Relaxed structures: Fm-3m NdTe(100) on I-42d CuInTe2(110)

8 cells of NdTe(100) on 3 of CuInTe2(110), with [010] along [001]; the film is strained by +3.9% and −2.1% in the plane and +0.1% along its normal. The learned potential PET-MAD placed the film on the substrate, for up to three pairs of terminations. DFT then relaxed up to 6 Å on each side of the interface, with the rest of the substrate held and the rest of the film rigid, and the same atoms of each slab alone.

The interface (33 Cu, 33 In, 32 Nd and 98 Te atoms), relaxed in r2SCAN+rVV10:
196
Lattice="-10.1268 7.1672 0 -2.5454 -14.3344 0 0 0 50.4" pbc="T T F"
Te -7.852 -8.153 7.581
Te -10.379 -0.986 7.581
Te -2.779 -0.986 7.581
Te -2.561 -11.539 7.692
Te -5.088 -4.372 7.692
Te -7.615 2.795 7.692
Cu -7.987 -10.477 8.501
In -5.6 -6.986 8.515
Cu -10.514 -3.31 8.501
Cu -2.915 -3.31 8.501
In -8.127 0.182 8.515
In -0.527 0.182 8.515
Cu -8.666 -7.266 9.845
Cu -11.193 -0.098 9.845
Cu -3.593 -0.098 9.845
Te -8.913 -4.653 9.909
Te -1.314 -4.653 9.909
Te -3.841 2.514 9.909
In -3.815 -10.688 10.04
In -6.342 -3.521 10.04
In -8.869 3.646 10.04
Te -11.21 -7.913 10.21
Te -3.61 -7.913 10.21
Te -6.137 -0.746 10.21
Te -7.516 -7.975 12.061
Te -10.044 -0.807 12.061
Te -2.444 -0.807 12.061
Cu -5.07 -7.169 12.197
In -10.132 -3.616 12.215
In -2.532 -3.617 12.215
Cu -7.597 -0.002 12.197
In -5.059 3.551 12.215
Cu -10.125 7.165 12.197
Te -2.63 -11.769 12.364
Te -5.157 -4.602 12.364
Te -7.684 2.565 12.364
Te -3.893 -8.186 14.259
Te -6.421 -1.019 14.259
Te -8.948 6.149 14.259
Cu -3.809 -10.751 14.409
In -8.872 -7.167 14.409
In -1.273 -7.167 14.409
Cu -6.336 -3.584 14.409
In -3.8 0 14.409
Cu -8.863 3.584 14.409
Te -6.256 -11.524 14.559
Te -8.783 -4.357 14.559
Te -1.184 -4.357 14.559
Te -2.456 -11.524 16.454
Te -4.983 -4.357 16.454
Te -7.511 2.81 16.454
In -5.072 -7.167 16.604
Cu -10.136 -3.584 16.604
Cu -2.536 -3.584 16.604
In -7.6 0 16.604
In 0 0 16.604
Cu -5.063 3.584 16.604
Te -7.693 -8.186 16.754
Te -10.221 -1.019 16.754
Te -2.621 -1.019 16.754
Te -8.957 -4.602 18.649
Te -1.357 -4.602 18.649
Te -3.884 2.565 18.649
In -3.809 -10.751 18.799
Cu -8.872 -7.167 18.799
Cu -1.273 -7.167 18.799
In -6.336 -3.584 18.799
Cu -3.8 0 18.799
In -8.863 3.584 18.799
Te -11.319 -7.94 18.949
Te -3.72 -7.94 18.949
Te -6.247 -0.773 18.949
Te -7.52 -7.94 20.844
Te -10.047 -0.773 20.844
Te -2.447 -0.773 20.844
Cu -5.072 -7.167 20.994
In -10.136 -3.584 20.994
In -2.536 -3.584 20.994
Cu -7.6 0 20.994
Cu 0 0 20.994
In -5.063 3.584 20.994
Te -2.63 -11.769 21.145
Te -5.157 -4.602 21.145
Te -7.684 2.565 21.145
Te -3.893 -8.186 23.039
Te -6.421 -1.019 23.039
Te -8.948 6.149 23.039
Cu -3.809 -10.751 23.189
In -8.872 -7.167 23.189
In -1.273 -7.167 23.189
Cu -6.336 -3.584 23.189
In -3.8 0 23.189
Cu -8.863 3.584 23.189
Te -6.256 -11.524 23.34
Te -8.783 -4.357 23.34
Te -1.184 -4.357 23.34
Te -4.874 -4.385 25.148
Te -2.378 -11.581 25.157
Cu -7.683 -10.674 25.287
In -5.174 -7.174 25.327
In -7.648 0.071 25.319
Te -7.575 2.875 25.266
Cu -10.127 -3.51 25.363
Cu -2.42 -3.65 25.508
Te -2.583 -1.086 25.519
In -10.062 7.102 25.512
Te -7.799 -8.155 25.585
Te -10.253 -0.945 25.585
Te -3.815 2.558 27.164
In -6.455 -3.573 27.271
Te -8.996 -4.662 27.361
In -3.749 -10.87 27.47
Te -3.669 -8.037 27.545
Cu -3.782 0.031 27.465
Cu -1.256 -6.947 27.62
Te -6.251 -0.78 27.602
In -9.028 3.454 27.644
Cu -8.957 -7.233 27.742
Te -1.584 -4.382 27.844
Te -11.38 -8.066 28.206
Cu -8.018 0.078 29.182
Te -7.476 -8.385 29.613
Te -2.149 -11.687 29.689
Te -7.298 2.488 29.723
Cu -4.957 -7.951 29.822
Te -5.466 -4.147 29.838
Te -10.291 -0.711 29.802
Te -2.72 -0.422 29.755
In -6.748 -11.295 29.932
In -9.327 -3.55 29.983
Cu -2.789 -14.142 30.141
In -3.262 -6.076 30.123
Nd -7.603 5.352 31.25
Nd -2.815 -3.078 31.364
Nd -7.956 0.661 32.309
Nd -3.058 1.33 32.373
Nd -6.22 -8.19 32.52
Nd -1.978 -7.47 32.525
Nd -7.124 -3.86 32.474
Nd -11.386 -4.695 32.623
Te -0.247 -0.459 32.749
Te -5.192 -1.155 32.821
Te -10.428 2.519 32.807
Te -3.887 -10.199 32.927
Te -8.871 -6.538 32.899
Te -5.772 3.341 32.987
Te -4.479 -5.539 33.097
Te -9.557 -2.016 33.111
Te -7.662 0.644 35.874
Te -3.172 1.497 35.874
Te -6.367 -8.311 35.97
Te -1.945 -7.432 35.964
Te -11.44 -4.745 35.974
Te -7.012 -3.854 35.962
Te -2.581 -2.92 36.002
Nd -5.106 -1.136 36.017
Nd -0.631 -0.309 35.998
Nd -10.167 2.496 35.997
Te -8.234 5.098 36.029
Nd -3.87 -10.141 36.055
Nd -8.936 -6.573 36.072
Nd -4.441 -5.6 36.132
Nd -9.526 -2.044 36.147
Nd -5.726 3.293 36.071
Te -3.835 -10.1 39.13
Te -8.899 -6.516 39.13
Te -4.465 -5.62 39.13
Te -9.528 -2.037 39.13
Te -5.094 -1.141 39.13
Te -0.66 -0.245 39.13
Te -10.158 2.443 39.13
Te -5.724 3.339 39.13
Nd -6.367 -8.309 39.304
Nd -1.933 -7.413 39.304
Nd -11.431 -4.726 39.304
Nd -6.997 -3.83 39.304
Nd -2.563 -2.934 39.304
Nd -7.626 0.65 39.304
Nd -3.192 1.545 39.304
Nd -8.256 5.129 39.304
Nd -3.834 -10.098 42.212
Nd -8.897 -6.514 42.212
Nd -4.463 -5.618 42.212
Nd -9.527 -2.035 42.212
Nd -5.093 -1.139 42.212
Nd -0.659 -0.243 42.212
Nd -10.156 2.445 42.212
Nd -5.722 3.341 42.212
Te -6.366 -8.307 42.662
Te -1.932 -7.411 42.662
Te -11.429 -4.723 42.662
Te -6.995 -3.827 42.662
Te -2.561 -2.931 42.662
Te -7.625 0.652 42.662
Te -3.191 1.548 42.662
Te -8.254 5.132 42.662

The strained slab of Fm-3m NdTe(100) alone (32 Nd and 32 Te atoms), relaxed in r2SCAN+rVV10:
64
Lattice="-10.1268 7.1672 0 -2.5454 -14.3344 0 0 0 24" pbc="T T F"
Te -3.783 -10.212 7.003
Te -8.847 -6.628 7.003
Te -4.413 -5.732 7.003
Te -9.476 -2.148 7.003
Te -5.042 -1.252 7.003
Te -0.608 -0.357 7.003
Te -10.106 2.331 7.003
Te -5.672 3.227 7.003
Nd -6.315 -8.42 7.501
Nd -1.881 -7.524 7.501
Nd -11.378 -4.836 7.501
Nd -6.944 -3.94 7.501
Nd -2.511 -3.044 7.501
Nd -7.574 0.539 7.501
Nd -3.14 1.435 7.501
Nd -8.203 5.019 7.501
Nd -3.783 -10.212 10.231
Nd -8.847 -6.629 10.231
Nd -4.413 -5.733 10.231
Nd -9.476 -2.149 10.231
Nd -5.043 -1.253 10.231
Nd -0.609 -0.357 10.231
Nd -10.106 2.33 10.231
Nd -5.672 3.226 10.231
Te -6.315 -8.421 10.556
Te -1.881 -7.525 10.556
Te -11.379 -4.837 10.556
Te -6.945 -3.941 10.556
Te -2.511 -3.045 10.556
Te -7.574 0.538 10.556
Te -3.14 1.434 10.556
Te -8.204 5.018 10.556
Te -3.784 -10.211 13.541
Te -8.848 -6.627 13.541
Te -4.414 -5.731 13.541
Te -9.477 -2.148 13.541
Te -5.043 -1.252 13.541
Te -0.61 -0.356 13.541
Te -10.107 2.332 13.541
Te -5.673 3.228 13.541
Nd -6.317 -8.42 13.715
Nd -1.883 -7.524 13.715
Nd -11.38 -4.837 13.715
Nd -6.946 -3.941 13.715
Nd -2.512 -3.045 13.715
Nd -7.576 0.539 13.715
Nd -3.142 1.435 13.715
Nd -8.205 5.018 13.715
Nd -3.783 -10.209 16.623
Nd -8.847 -6.625 16.623
Nd -4.413 -5.729 16.623
Nd -9.476 -2.146 16.623
Nd -5.042 -1.25 16.623
Nd -0.608 -0.354 16.623
Nd -10.106 2.334 16.623
Nd -5.672 3.23 16.623
Te -6.315 -8.417 17.073
Te -1.881 -7.521 17.073
Te -11.379 -4.834 17.073
Te -6.945 -3.938 17.073
Te -2.511 -3.042 17.073
Te -7.574 0.542 17.073
Te -3.14 1.438 17.073
Te -8.204 5.021 17.073
